Relaxed structures: amorphous Ge44Sb21S23Se12

A learned potential made each cell by melting and quenching, and DFT then relaxed it at 0 K.

A cell of the glass, with its volume free (Ge43S22Sb20Se12), relaxed in r2SCAN+rVV10:
97
Lattice="13.5351 0 0 0 13.5351 0 0 0 13.5351" pbc="T T T"
S 1.135 6.962 0.333
Se 1.803 10.663 0.412
Ge 1.391 4.677 0.515
Ge 13.019 11.305 0.539
S 5.163 1.936 0.555
Sb 11.753 8.952 0.612
Ge 3.761 0.116 0.842
S 1.674 1.024 0.77
Ge 8.189 6.535 0.912
Ge 9.328 10.082 0.948
Ge 4.981 5.143 0.979
S 10.417 5.911 0.962
S 4.671 7.423 0.998
Se 11.613 2.269 1.345
Ge 9.119 12.576 1.327
S 7.142 4.61 1.414
Ge 11.027 0.196 2.364
Se 7.344 0.014 2.544
Sb 5.726 9.823 2.477
Ge 3.021 4.973 2.557
Sb 8.184 8.441 2.763
Se 12.871 12.293 2.758
Ge 1.614 1.659 2.926
Se 4.112 12.659 2.996
Ge 11.153 5.977 3.114
Ge 12.97 2.886 3.193
S 13.245 5.138 3.154
S 3.539 2.822 3.263
S 1.536 9.741 3.529
S 11.436 8.163 3.624
Ge 7.122 11.667 3.991
Ge 3.452 8.594 4.052
S 10.244 0.88 4.415
Ge 2.315 13.316 4.462
Se 9.679 4.91 4.567
S 9.198 10.97 4.616
Se 5.432 5.731 4.679
Ge 1.163 11.227 5.165
Ge 11.897 2.202 5.297
Sb 6.591 3.425 5.299
S 2.058 7.013 5.361
Ge 12.203 8.509 5.756
Sb 2.284 3.347 5.857
Se 4.51 9.524 6.063
Ge 12.409 11.034 6.073
Ge 10.213 12.472 6.119
Ge 4.106 0.048 6.239
Ge 6.276 12.305 6.21
Ge 3.611 5.62 6.252
Sb 8.121 7.972 6.322
S 13.418 0.889 6.359
Ge 4.577 2.38 6.746
Sb 11.255 4.407 6.704
Ge 0.155 6.715 6.723
S 7.651 0.498 6.869
Ge 2.496 10.416 7.059
S 7.884 4.063 7.34
Se 10.457 7.862 7.43
Ge 7.439 10.389 7.526
Sb 0.356 2.75 7.996
Ge 7.225 6.101 8.137
S 9.506 10.993 8.376
S 10.915 0.647 8.507
Sb 0.898 8.86 8.485
Sb 3.117 12.632 8.501
Sb 4.575 5.968 8.748
Sb 12.948 11.285 8.672
Ge 4.705 3.269 9.01
Ge 7.355 0.248 9.144
Ge 11.051 2.778 9.378
Se 5.97 9.858 9.361
Ge 9.571 12.858 9.745
Ge 5.501 12.156 9.803
Sb 1.091 0.758 10.021
Ge 6.691 2.411 10.22
Sb 1.064 5.384 10.163
Sb 11.154 6.261 10.196
Ge 8.447 5.993 10.345
Sb 2.986 8.805 10.616
Ge 3.229 2.251 10.75
Se 8.549 3.666 11.114
Sb 11.965 8.818 11.225
S 12.35 2.227 11.274
Sb 2.075 11.407 11.503
Ge 0.883 7.586 11.707
Ge 5.233 1.36 11.945
Ge 10.466 11.967 11.919
Ge 2.666 4.29 11.96
S 4.85 5.117 12.091
Sb 8.14 10.033 12.087
Sb 12.699 4.471 12.193
Ge 7.545 7.393 12.184
Ge 4.539 12.474 12.151
Ge 5.02 7.524 12.291
S 12.556 12.839 12.518
S 8.915 13.493 12.854
Se 5.83 10.64 13.353

A cell of the glass, with its volume free (Ge45S24Sb22Se12), relaxed in r2SCAN+rVV10:
103
Lattice="13.8816 0 0 0 13.8816 0 0 0 13.8816" pbc="T T T"
Sb 0.745 9.52 0.15
S 5.254 13.25 0.437
Sb 10.836 9.731 0.599
S 7.439 2.466 0.696
Ge 2.938 13.475 0.864
Ge 11.311 7.156 0.982
S 13.671 13.615 0.955
Ge 2.872 2.1 1.113
Sb 5.945 4.572 1.111
S 8.264 13.3 1.538
Sb 1.503 6.309 1.582
Sb 0.651 3.62 1.928
Se 10.386 2.809 2.226
Ge 7.158 10.066 2.407
Ge 6.37 12.447 2.39
Se 4.624 6.678 2.622
S 4.41 2.45 2.815
Sb 3.126 9.76 2.866
Sb 12.208 13.824 3.046
Ge 12.115 4.234 3.123
Ge 9.669 12.721 3.169
Sb 2.503 12.545 3.338
Sb 11.243 6.735 3.65
Ge 6.16 8.195 3.633
Sb 9.647 10.041 3.551
Ge 0.011 7.15 3.653
Sb 6.487 4.82 3.985
Sb 12.639 11.076 3.957
Ge 0.828 9.424 4.167
Ge 0.872 1.569 4.443
S 7.813 6.83 4.36
Ge 4.913 12.987 4.354
Ge 3.225 2.743 4.821
S 8.439 3.462 5.095
S 1.216 5.892 5.1
Ge 4.52 9.162 5.138
Se 12.693 3.042 5.258
Ge 8.718 13.495 5.311
Ge 4.947 1.118 5.843
Ge 4.402 4.763 5.83
Ge 7.428 1.602 6.009
Ge 5.132 11.302 6.127
S 10.792 13.658 6.19
Sb 8.963 9.329 6.299
S 1.017 0.424 6.395
S 1.085 9.672 6.415
Ge 7.557 11.627 6.502
Ge 4.05 7.173 6.641
Sb 13.373 11.618 6.664
Sb 13.799 4.9 6.936
S 10.387 6.288 7.124
Ge 9.442 4.116 7.306
S 1.99 3.722 7.458
Ge 11.2 10.234 7.499
Se 6.252 7.37 7.727
Ge 3.316 12.103 7.715
S 5.255 3.865 7.768
Ge 10.656 1.489 7.878
Se 4.692 0.301 8.097
Ge 7.177 5.021 8.063
Se 8.142 1.525 8.297
Ge 1.745 1.531 8.401
Sb 2.067 7.072 8.533
S 12.223 8.595 8.702
Se 7.684 11.871 8.96
Ge 10.549 7.197 9.181
Ge 10.078 11.618 9.282
Se 13.453 2.329 9.512
S 4.273 10.493 9.491
Se 8.659 8.583 9.676
S 11.132 13.601 9.672
Se 0.602 10.882 9.841
Ge 2.405 9.304 10.039
S 10.567 3.703 10.205
Sb 3.648 5.349 10.236
S 7.412 5.165 10.308
Sb 5.938 7.106 10.527
Ge 11.032 5.743 11.124
S 6.258 0.993 11.24
Ge 9.565 0.267 11.312
Ge 9.523 10.254 11.28
S 2.124 0.753 11.422
Ge 7.333 12.793 11.356
Sb 13.711 5.699 11.499
Ge 4.699 11.761 11.501
Ge 13.858 1.331 11.59
Ge 9.039 2.793 11.705
S 11.461 9.401 12.043
Ge 0.282 11.356 12.173
Ge 2.796 8.749 12.453
Ge 2.425 12.624 12.458
Se 3.175 6.397 12.664
Ge 12.753 13.291 12.775
Se 4.811 9.858 13.068
S 4.143 2.81 13.23
Sb 13.261 3.422 13.229
S 10.579 13.22 13.183
Ge 5.909 1.449 13.376
Ge 9.987 5.746 13.393
Sb 7.47 6.582 13.429
Ge 10.555 3.317 13.736
Ge 13.509 7.092 13.764
Sb 8.012 9.422 13.815

A cell of the glass, with its volume free (Ge43S22Sb20Se12), relaxed in r2SCAN+rVV10:
97
Lattice="13.629 0 0 0 13.629 0 0 0 13.629" pbc="T T T"
Sb 2.992 5.181 0.326
S 12.537 8.876 0.309
S 13.214 1.521 0.6
S 9.069 0.894 0.755
S 5.427 9.756 0.804
Ge 12.588 3.694 0.858
S 9.913 7.003 1.027
Sb 1.711 12.055 0.958
Ge 9.16 10.827 1.117
Sb 7.195 3.432 1.58
Se 6.259 6.002 1.575
Ge 2.734 0.84 1.766
Ge 10.117 12.95 2.104
S 4.901 0.332 2.175
Ge 12.359 0.396 2.392
Ge 8.206 6.991 2.536
Sb 3.759 10.849 2.648
S 9.343 3.65 2.892
Se 0.005 12.073 2.933
Ge 8.384 9.458 3.044
S 1.402 4.313 3.091
Sb 12.561 4.514 3.387
S 0.116 8.499 3.49
Ge 1.61 2.103 3.688
Ge 2.292 8.978 3.888
S 4.496 3.873 3.984
S 6.63 10.482 3.96
Ge 8.457 5.205 4.284
S 9.387 13.144 4.278
S 10.204 9.424 4.438
Sb 12.68 1.868 4.561
Sb 5.188 0.282 4.766
S 7.206 1.72 4.88
Ge 6.432 3.819 5.056
Ge 3.452 2.252 5.318
Sb 3.432 6.998 5.355
Ge 10.325 11.45 5.425
Sb 2.484 11.222 5.532
Sb 12.805 8.225 5.738
S 7.07 7.434 5.781
Se 10.125 5.542 5.918
S 12.374 12.229 5.962
Ge 6.631 9.846 6.224
Ge 4.156 9.32 6.582
Ge 0.144 10.543 6.65
Ge 1.211 6.941 6.808
S 0.291 4.818 6.851
Ge 9.153 7.623 7.058
Ge 10.3 1.622 7.274
Se 5.916 4.122 7.438
S 1.611 0.216 7.468
Se 9.28 11.167 7.541
Sb 5.871 12.754 7.485
Sb 3.2 3.953 7.555
Ge 5.773 6.681 7.628
S 12.485 2.111 8.142
Se 8.981 3.374 8.543
Ge 3.563 13.453 8.624
Ge 10.243 13.052 8.719
Ge 12.704 4.326 8.774
Ge 10.363 5.445 8.869
Ge 3.801 9.142 9.05
Se 7.764 6.818 9.134
Ge 1.88 7.603 9.076
Ge 0.383 10.713 9.137
Ge 0.208 0.585 9.246
Ge 3.696 2.19 9.582
Se 6.743 0.447 9.679
Ge 2.814 11.326 9.747
Ge 2.633 5.443 9.82
Ge 12.321 12.33 9.873
Se 13.508 8.547 10.116
Ge 8.632 12.88 10.596
Ge 7.877 2.504 10.663
Ge 0.677 4.289 10.705
Ge 5.472 3.446 10.908
Sb 5.451 7.971 10.943
Sb 9.868 9.089 10.943
Sb 7.436 10.54 10.916
Sb 1.629 1.879 11.209
S 10.95 2.1 11.419
Se 10.845 5.653 11.489
Ge 4.268 5.567 11.582
Se 3.606 11.71 11.997
Ge 10.03 0.27 12.406
Sb 8.706 6.903 12.473
Ge 3.996 9.419 12.638
Sb 12.276 12.423 12.551
Ge 0.529 9.872 12.699
Se 5.364 2.056 12.914
Ge 10.577 3.69 12.971
Sb 0.293 5.55 13.043
S 8.337 3.948 13.052
Ge 10.907 10.18 13.103
S 2.195 8.422 13.508
Sb 6.882 11.677 13.548
Ge 3.098 2.499 13.56

A cell of the glass, with its volume free (Ge45S24Sb22Se12), relaxed in r2SCAN+rVV10:
103
Lattice="13.9353 0 0 0 13.9353 0 0 0 13.9353" pbc="T T T"
Ge 0.339 1.021 0.217
Sb 10.187 5.597 0.307
Ge 7.923 12.71 0.549
Se 7.915 2.349 0.703
Se 7.093 10.485 0.764
Sb 10.802 10.002 1.025
Ge 6.41 0.539 1.086
S 6.886 7.151 1.512
S 13.531 13.037 1.492
Ge 10.065 1.448 1.588
S 0.083 4.474 1.708
Sb 13.012 8.292 1.671
Ge 4.867 10.499 1.765
S 9.731 13.117 1.81
Ge 1.59 12.103 1.939
Ge 5.02 7.99 2.659
Sb 3.853 5.433 3.041
Se 1.335 10.081 3.21
S 6.062 0.418 3.343
Ge 10.916 3.285 3.255
Sb 1.091 6.128 3.262
Ge 7.882 7.43 3.496
S 12.398 1.515 3.626
Sb 2.803 1.945 3.633
Ge 7.048 3.389 3.697
Ge 4.901 12.3 3.664
Ge 2.652 13.249 3.784
Ge 11.738 7.453 3.972
Se 9.702 8.797 4.055
Se 11.744 11.86 4.172
S 8.379 5.388 4.328
S 8.981 2.3 4.52
S 6.2 8.372 4.61
Ge 0.335 2.199 4.69
Ge 8.289 13.886 4.806
Ge 13.77 10.926 4.99
Ge 0.181 4.553 5.164
Sb 11.569 5.182 5.463
S 5.841 11.737 5.612
Ge 12.946 8.772 5.747
Ge 1.38 12.63 5.782
Sb 4.207 5.629 5.955
Ge 3.944 1.544 6.134
Sb 11.565 13.582 6.125
Se 5.602 3.359 6.156
Se 1.163 7.828 6.351
Ge 0.093 0.607 6.548
Ge 7.333 5.808 6.522
S 7.442 0.749 6.817
Ge 5.49 13.578 6.971
Sb 1.825 4.539 7.214
S 8.752 7.551 7.236
S 2.714 11.605 7.25
S 9.152 11.347 7.487
S 8.708 4.106 7.672
S 11.848 8.62 7.702
S 12.64 12.009 7.728
S 5.233 8.702 7.851
S 12.216 3.15 7.981
Ge 2.702 2.208 8.187
Ge 10.176 2.16 8.379
Ge 12.133 5.421 8.421
Ge 0.557 6.618 8.351
Ge 11.047 10.628 8.443
Ge 9.691 5.949 8.529
Ge 0.905 0.63 8.869
Ge 7.611 10.961 9.145
Ge 7.09 8.412 9.224
S 4.469 5.55 9.313
Ge 1.974 12.266 9.298
Ge 5.727 12.664 9.343
Ge 3.996 9.255 9.658
Ge 3.918 3.41 9.991
Ge 1.863 7.916 10.055
Sb 0.359 10.177 10.248
S 11.684 13.92 10.222
Sb 6.504 2.912 10.319
Ge 3.943 11.567 10.645
Se 8.632 6.171 10.65
Ge 13.494 1.5 10.803
S 9.602 2.756 10.839
Se 12.557 5.157 10.859
Ge 11.474 10.54 10.903
Ge 6.306 0.408 11.182
S 11.334 8.307 11.305
Se 8.771 11.164 11.307
Ge 4.689 6.237 11.487
Se 5.484 8.506 11.51
Ge 10.354 4.8 11.696
Ge 10.45 0.828 11.837
Sb 1.962 3.707 11.87
Ge 8.395 13.374 12.171
S 0.811 13.885 12.171
Sb 2.193 6.559 12.399
Sb 6.331 4.514 12.72
Sb 9.546 8.226 13.004
Sb 0.604 9.889 13.082
Sb 4.387 0.556 13.29
Sb 12.354 11.807 13.273
Se 11.741 1.854 13.606
Sb 3.051 11.461 13.734
Sb 3.944 3.344 13.923
Sb 12.999 5.955 13.925

A cell of the glass, with its volume free (Ge43S22Sb20Se12), relaxed in r2SCAN+rVV10:
97
Lattice="13.7053 0 0 0 13.7053 0 0 0 13.7053" pbc="T T T"
Ge 6.944 10.933 0.156
Sb 12.07 12.328 0.315
S 13.415 5.827 0.537
Sb 10.746 9.861 0.706
S 6.115 0.745 0.885
S 13.521 1.822 1.047
S 6.191 4.512 0.962
S 5.189 9.748 1.043
Ge 4.938 2.64 1.179
Ge 11.265 5.861 1.16
Se 2.293 4.428 1.279
Ge 3.725 11.43 1.355
Se 10.553 3.601 1.523
Ge 4.232 5.979 1.552
Ge 8.835 0.027 1.926
Ge 8.767 11.176 1.893
Ge 0.635 9.424 2.092
Ge 4.828 13.316 2.367
S 1.902 7.625 2.85
Ge 0.627 1.13 3.022
Se 2.067 11.215 3.045
Ge 11.967 9.556 3.107
S 8.749 7.305 3.193
Ge 11.013 7.294 3.182
Sb 12.703 12.786 3.467
Ge 3.104 0.893 3.684
Ge 11.126 2.869 3.71
Sb 4.28 3.259 3.711
S 6.374 12.413 3.757
Ge 10.427 0.485 3.923
Sb 7.997 9.551 3.925
Se 13.513 2.998 4.43
Sb 6.823 2.382 4.873
Ge 2.667 8.149 4.869
S 4.43 9.506 5.148
Sb 10.437 10.404 5.206
Se 9.989 4.457 5.257
Sb 12.066 6.138 5.411
S 3.274 6.055 5.571
Ge 5.918 13.625 5.606
Sb 3.296 13.229 5.933
Se 0.655 8.743 6.011
Sb 0.217 12.235 5.977
Sb 5.868 6.339 6.101
Sb 9.529 0.486 6.442
Ge 0.677 1.212 6.377
Ge 10.775 8.194 6.708
Sb 2.949 2.647 6.934
Se 8.551 7.364 7.122
Sb 5.988 3.647 7.305
Sb 1.641 5.272 7.421
Ge 4.821 9.953 7.425
Ge 11.81 13.108 7.351
Sb 10.681 2.964 7.489
Ge 6.362 12.067 7.472
S 8.329 11.114 7.953
S 13.092 1.102 8.221
Ge 1.694 8.789 8.192
Ge 5.338 7.628 8.407
Se 2.786 10.918 8.352
Ge 8.336 3.695 8.593
S 5.949 0.132 8.836
Ge 11.584 9.393 8.853
Ge 3.029 6.868 9.031
Ge 8.726 6.066 9.177
Ge 11.395 11.844 9.421
S 10.976 5.76 9.508
S 13.612 8.639 9.537
Sb 2.249 1.987 9.651
Se 0.308 3.76 9.957
Ge 8.945 11.819 10.015
S 10.704 1.534 10.079
Ge 6.879 7.296 10.437
Ge 7.421 0.024 10.553
S 5.508 10.652 10.732
Se 5.746 4.187 10.884
S 10.732 8.972 10.937
Sb 8.566 2.456 11.015
Ge 3.392 3.824 11.176
Ge 2.428 6.108 11.358
Ge 11.422 6.884 11.399
Sb 7.691 9.774 11.407
Sb 1.39 10.608 11.375
S 0.066 0.614 11.502
Ge 12.28 2.581 11.539
Ge 12.828 12.098 11.468
S 3.921 13.52 11.857
Ge 5.905 12.464 12.088
Ge 0.11 6.905 12.286
Ge 6.301 5.914 12.587
Se 4.077 7.134 12.836
Se 9.785 6.221 12.999
S 0.471 9.019 13.117
Ge 2.47 12.32 13.15
Ge 3.021 2.784 13.386
Ge 1.366 0.865 13.45
S 10.165 0.098 13.681

A cell of the glass, with its volume free (Ge45S24Sb22Se12), relaxed in r2SCAN+rVV10:
103
Lattice="13.8558 0 0 0 13.8558 0 0 0 13.8558" pbc="T T T"
S 3.957 1.859 0.032
Sb 12.86 6.495 0.148
Ge 13 13.333 0.113
Ge 8.453 9.141 0.344
Ge 8.564 5.127 0.42
S 2.188 5.101 0.95
Sb 0.57 1.488 1.048
S 4.604 8.436 0.994
Se 4.151 12.366 1.005
S 10.387 1.906 1.541
S 5.767 4.75 1.519
Sb 10.616 7.961 1.457
S 6.733 1.436 1.89
Ge 6.451 9.316 1.87
Ge 7.707 13.26 1.938
S 0.396 8.321 2.077
Ge 12.964 11.997 2.15
Ge 4.43 0.821 2.21
Ge 12.414 2.526 2.39
Ge 12.251 4.966 2.35
Ge 5.937 11.656 2.404
Ge 3.764 4.963 2.539
Ge 9.869 5.624 2.545
Ge 12.368 9.612 2.52
S 1.287 11.812 2.631
Se 3.383 2.865 3.745
S 7.047 8.027 3.65
S 9.229 10.694 3.777
Ge 9.273 13.028 3.865
Ge 11.71 13.221 3.885
Ge 0.932 7.399 4.097
S 13.404 5.508 4.3
S 3.606 9.874 4.353
Ge 3.216 6.324 4.598
Ge 1.677 11.046 4.725
Ge 5.262 11.42 4.745
Ge 9.052 4.991 4.764
Sb 12.32 1.747 4.964
Sb 5.722 2.358 4.95
Se 9.586 2.573 5.104
Ge 5.467 7.272 5.103
Sb 11.653 9.623 5.089
Ge 6.613 4.964 5.285
S 1.215 0.906 5.541
S 0.398 9.192 5.496
Ge 7.621 10.733 5.522
S 12.281 11.923 5.657
S 10.171 6.269 6.195
Ge 2.767 4.43 6.319
Ge 2.28 12.903 6.345
Ge 12.044 4.933 6.529
Ge 4.8 13.104 6.516
Sb 9.01 12.777 6.737
Se 8.252 8.902 6.958
Ge 0.8 2.761 7.061
S 13.409 6.657 7.34
S 2.874 8.147 7.27
Ge 5.178 8.554 7.286
Sb 4.779 3.08 7.547
S 6.752 4.65 7.534
Ge 9.651 2.72 7.74
Sb 7.411 1.006 7.832
Ge 5.102 11.028 7.998
Sb 11.658 0.718 8.126
S 1.285 12.259 8.243
Sb 3.083 6.071 8.514
Ge 8.945 10.641 8.482
Sb 11.6 10.319 8.871
Se 1.991 2.216 9.157
Sb 5.825 6.819 9.304
Ge 2.963 11.105 9.31
Ge 13.191 6.327 9.544
Se 11.962 4.253 9.641
S 9.478 7.119 9.996
Sb 6.894 11.043 10.145
Ge 7.921 13.537 10.101
Ge 11.534 8.037 10.196
Sb 13.81 1.18 10.338
Sb 1.052 9.458 10.321
Ge 10.404 13.688 10.291
Se 8.021 3.818 10.686
Ge 9.993 5.102 10.759
Sb 1.645 6.701 10.93
Se 3.634 12.712 11.034
Se 4.607 8.309 11.128
Sb 11.408 11.468 11.485
Se 4.321 4.212 11.631
S 10.742 1.572 11.771
Sb 0.483 12.314 11.874
S 7.199 0.423 12.167
Ge 8.788 10.774 12.313
Se 11.999 8.731 12.421
Sb 0.023 3.157 12.56
Sb 4.424 10.762 12.701
Ge 8.173 2.666 12.928
Se 10.766 4.946 13.042
Ge 2.579 3.592 13.119
Sb 1.634 9.906 13.091
Ge 5.319 6.866 13.214
S 7.776 7.175 13.199
Ge 5.714 3.326 13.478
Ge 8.602 12.947 13.526
Ge 10.713 0.417 13.716
